Relaxed structures: Ca3Mg2Cu2As4

In Ca3Mg2Cu2As4, every Mg atom was replaced by Be, Cd or Sn. Each began in the structure of Ca3Mg2Cu2As4, and the atoms and the lattice relaxed within its symmetry.

Ca3Be2Cu2As4 (P-3m1), relaxed in PBEsol:
{"group": "P-3m1", "cell": {"a": 4.028, "c": 14.553}, "sites": [["As", "2d", "1/3", "2/3", 0.1369], ["As", "2d", "1/3", "2/3", 0.6], ["Be", "2d", "1/3", "2/3", 0.4417], ["Ca", "1a", 0, 0, 0], ["Ca", "2c", 0, 0, 0.2748], ["Cu", "2d", "1/3", "2/3", 0.8611]]}

Ca3Be2Cu2As4 (P-3m1), relaxed in HSE06:
{"group": "P-3m1", "cell": {"a": 4.08, "c": 14.677}, "sites": [["As", "2d", "1/3", "2/3", 0.1371], ["As", "2d", "1/3", "2/3", 0.5993], ["Be", "2d", "1/3", "2/3", 0.4427], ["Ca", "1a", 0, 0, 0], ["Ca", "2c", 0, 0, 0.2742], ["Cu", "2d", "1/3", "2/3", 0.8618]]}

Ca3Cd2Cu2As4 (P-3m1), relaxed in PBEsol:
{"group": "P-3m1", "cell": {"a": 4.231, "c": 14.902}, "sites": [["As", "2d", "1/3", "2/3", 0.1286], ["As", "2d", "1/3", "2/3", 0.6295], ["Ca", "1a", 0, 0, 0], ["Ca", "2c", 0, 0, 0.2579], ["Cd", "2d", "1/3", "2/3", 0.4374], ["Cu", "2d", "1/3", "2/3", 0.8682]]}

Ca3Cd2Cu2As4 (P-3m1), relaxed in HSE06:
{"group": "P-3m1", "cell": {"a": 4.29, "c": 15.132}, "sites": [["As", "2d", "1/3", "2/3", 0.1288], ["As", "2d", "1/3", "2/3", 0.6275], ["Ca", "1a", 0, 0, 0], ["Ca", "2c", 0, 0, 0.2578], ["Cd", "2d", "1/3", "2/3", 0.4364], ["Cu", "2d", "1/3", "2/3", 0.8693]]}

Ca3Sn2Cu2As4 (P-3m1), relaxed in PBEsol:
{"group": "P-3m1", "cell": {"a": 4.103, "c": 17.175}, "sites": [["As", "2d", "1/3", "2/3", 0.1142], ["As", "2d", "1/3", "2/3", 0.6657], ["Ca", "1a", 0, 0, 0], ["Ca", "2c", 0, 0, 0.2297], ["Cu", "2d", "1/3", "2/3", 0.8831], ["Sn", "2d", "1/3", "2/3", 0.4189]]}

Ca3Sn2Cu2As4 (P-3m1), relaxed in HSE06:
{"group": "P-3m1", "cell": {"a": 4.157, "c": 17.546}, "sites": [["As", "2d", "1/3", "2/3", 0.1133], ["As", "2d", "1/3", "2/3", 0.668], ["Ca", "1a", 0, 0, 0], ["Ca", "2c", 0, 0, 0.2266], ["Cu", "2d", "1/3", "2/3", 0.8851], ["Sn", "2d", "1/3", "2/3", 0.4133]]}

Ca3Cd2Cu2As4 (P-3m1), held on the lattice of Ca3Mg2Cu2As4, relaxed in r2SCAN:
{"group": "P-3m1", "cell": {"a": 4.235, "c": 15.063}, "sites": [["As", "2d", "1/3", "2/3", 0.1286], ["As", "2d", "1/3", "2/3", 0.6288], ["Ca", "1a", 0, 0, 0], ["Ca", "2c", 0, 0, 0.2575], ["Cd", "2d", "1/3", "2/3", 0.4375], ["Cu", "2d", "1/3", "2/3", 0.8692]]}

Ca3Cd2Cu2As4 (P-3m1), held on the lattice of Ca3Mg2Cu2As4, relaxed in PBEsol:
{"group": "P-3m1", "cell": {"a": 4.212, "c": 14.868}, "sites": [["As", "2d", "1/3", "2/3", 0.1285], ["As", "2d", "1/3", "2/3", 0.6299], ["Ca", "1a", 0, 0, 0], ["Ca", "2c", 0, 0, 0.2578], ["Cd", "2d", "1/3", "2/3", 0.4376], ["Cu", "2d", "1/3", "2/3", 0.8682]]}

Ca3Cd2Cu2As4 (P-3m1), held on the lattice of Ca3Mg2Cu2As4, relaxed in HSE06:
{"group": "P-3m1", "cell": {"a": 4.261, "c": 15.043}, "sites": [["As", "2d", "1/3", "2/3", 0.1286], ["As", "2d", "1/3", "2/3", 0.6282], ["Ca", "1a", 0, 0, 0], ["Ca", "2c", 0, 0, 0.2576], ["Cd", "2d", "1/3", "2/3", 0.4366], ["Cu", "2d", "1/3", "2/3", 0.8694]]}
